Relaxed structures: P6/mmm NbAu2(11-20) on Fm-3m Co2MnSn(100)

3 cells of NbAu2(11-20) on 4 of Co2MnSn(100), with [0001] along [011]; the film is strained by +4.2% and +2.4% in the plane and −2.9% along its normal. The learned potential PET-MAD placed the film on the substrate, for up to three pairs of terminations. DFT then relaxed up to 6 Å on each side of the interface, with the rest of the substrate held and the rest of the film rigid, and the same atoms of each slab alone.

The strained slab of P6/mmm NbAu2(11-20) alone (30 Au and 15 Nb atoms), relaxed in r2SCAN+rVV10:
45
Lattice="8.394 0 0 0 8.394 0 0 0 22.4" pbc="T T F"
Au 2.102 0.404 6.627
Au 4.9 0.404 6.627
Au 7.698 0.404 6.627
Au 2.103 5.891 6.626
Au 4.901 5.891 6.626
Au 7.699 5.891 6.626
Nb 0.704 3.148 6.917
Nb 3.502 3.148 6.917
Nb 6.3 3.148 6.917
Nb 0.703 7.345 8.854
Nb 3.501 7.345 8.854
Nb 6.299 7.345 8.854
Au 2.102 1.768 8.981
Au 4.9 1.768 8.981
Au 7.698 1.768 8.981
Au 2.103 4.528 8.981
Au 4.901 4.528 8.981
Au 7.699 4.528 8.981
Au 2.102 0.317 11.201
Au 4.9 0.317 11.201
Au 7.698 0.317 11.201
Nb 0.703 3.147 11.201
Nb 3.501 3.147 11.201
Nb 6.299 3.147 11.201
Au 2.101 5.98 11.201
Au 4.899 5.98 11.201
Au 7.697 5.98 11.201
Au 2.098 1.776 13.418
Au 4.896 1.776 13.418
Au 7.694 1.776 13.418
Au 2.105 4.522 13.419
Au 4.903 4.522 13.419
Au 7.701 4.522 13.419
Nb 0.702 7.346 13.557
Nb 3.499 7.346 13.557
Nb 6.297 7.346 13.557
Nb 0.705 3.149 15.52
Nb 3.503 3.149 15.52
Nb 6.301 3.149 15.52
Au 2.103 0.438 15.793
Au 4.901 0.438 15.793
Au 7.699 0.438 15.793
Au 2.105 5.862 15.795
Au 4.903 5.862 15.795
Au 7.701 5.862 15.795

The interface (30 Au, 32 Co, 16 Mn, 15 Nb and 16 Sn atoms), relaxed in r2SCAN+rVV10:
109
Lattice="8.394 0 0 0 8.394 0 0 0 35.84" pbc="T T F"
Co 2.099 0 7.038
Co 6.296 0 7.038
Co 0 2.099 7.038
Co 4.197 2.099 7.038
Co 2.099 4.197 7.038
Co 6.296 4.197 7.038
Co 0 6.296 7.038
Co 4.197 6.296 7.038
Sn 0 0 8.522
Sn 4.197 0 8.522
Mn 2.099 2.099 8.522
Mn 6.296 2.099 8.522
Sn 0 4.197 8.522
Sn 4.197 4.197 8.522
Mn 2.099 6.296 8.522
Mn 6.296 6.296 8.522
Co 2.099 0 10.006
Co 6.296 0 10.006
Co 0 2.099 10.006
Co 4.197 2.099 10.006
Co 2.099 4.197 10.006
Co 6.296 4.197 10.006
Co 0 6.296 10.006
Co 4.197 6.296 10.006
Mn 0 0 11.489
Mn 4.197 0 11.489
Sn 2.099 2.099 11.489
Sn 6.296 2.099 11.489
Mn 0 4.197 11.489
Mn 4.197 4.197 11.489
Sn 2.099 6.296 11.489
Sn 6.296 6.296 11.489
Co 2.096 0 12.975
Co 6.299 0 12.975
Co 0 2.086 12.977
Co 4.197 2.094 12.975
Co 2.096 4.196 12.975
Co 6.298 4.196 12.975
Co 0 6.286 12.976
Co 4.197 6.297 12.971
Sn 0 4.189 14.437
Sn 4.197 4.203 14.426
Sn 4.197 8.386 14.437
Mn 2.093 2.088 14.452
Mn 6.301 2.088 14.453
Mn 2.094 6.296 14.47
Mn 6.3 6.296 14.47
Sn 0 8.365 14.452
Co 0 2.064 15.942
Co 4.197 2.098 15.922
Co 4.197 6.301 15.95
Co 2.101 4.209 15.957
Co 6.293 4.21 15.958
Co -0.001 6.266 15.997
Co 2.09 8.371 15.974
Co 6.305 8.372 15.974
Mn 4.197 0.019 17.383
Sn 2.136 2.129 17.41
Sn 6.258 2.129 17.411
Mn 0 4.087 17.411
Mn 4.198 4.216 17.382
Mn 0.001 0.029 17.512
Sn 2.1 6.256 17.513
Sn 6.293 6.259 17.514
Au 4.202 1.784 19.669
Nb 2.777 4.535 19.813
Nb 5.626 4.534 19.813
Au 4.205 7.35 19.839
Au 1.383 1.848 19.913
Au 7.022 1.848 19.911
Au 1.397 7.458 19.85
Au 7.012 7.457 19.851
Nb 0.005 4.776 19.977
Au 4.202 3.175 22.035
Nb 0.005 0.408 22.069
Nb 2.828 0.428 22.073
Nb 5.578 0.428 22.074
Au 1.405 3.301 22.142
Au 7 3.3 22.141
Au 4.202 5.913 22.107
Au 1.428 6.013 22.126
Au 6.975 6.012 22.126
Au 1.405 1.79 24.347
Au 4.203 1.79 24.347
Au 7.001 1.79 24.347
Nb 0.005 4.621 24.347
Nb 2.803 4.621 24.347
Nb 5.601 4.621 24.347
Au 1.404 7.454 24.347
Au 4.202 7.454 24.347
Au 7 7.454 24.347
Au 1.401 3.25 26.564
Au 4.199 3.25 26.564
Au 6.997 3.25 26.564
Au 1.407 5.995 26.565
Au 4.205 5.995 26.565
Au 7.003 5.995 26.565
Nb 0.004 0.426 26.702
Nb 2.802 0.426 26.702
Nb 5.6 0.426 26.702
Nb 0.008 4.623 28.666
Nb 2.806 4.623 28.666
Nb 5.604 4.623 28.666
Au 1.406 1.912 28.939
Au 4.204 1.912 28.939
Au 7.002 1.912 28.939
Au 1.408 7.335 28.941
Au 4.206 7.335 28.941
Au 7.004 7.335 28.941
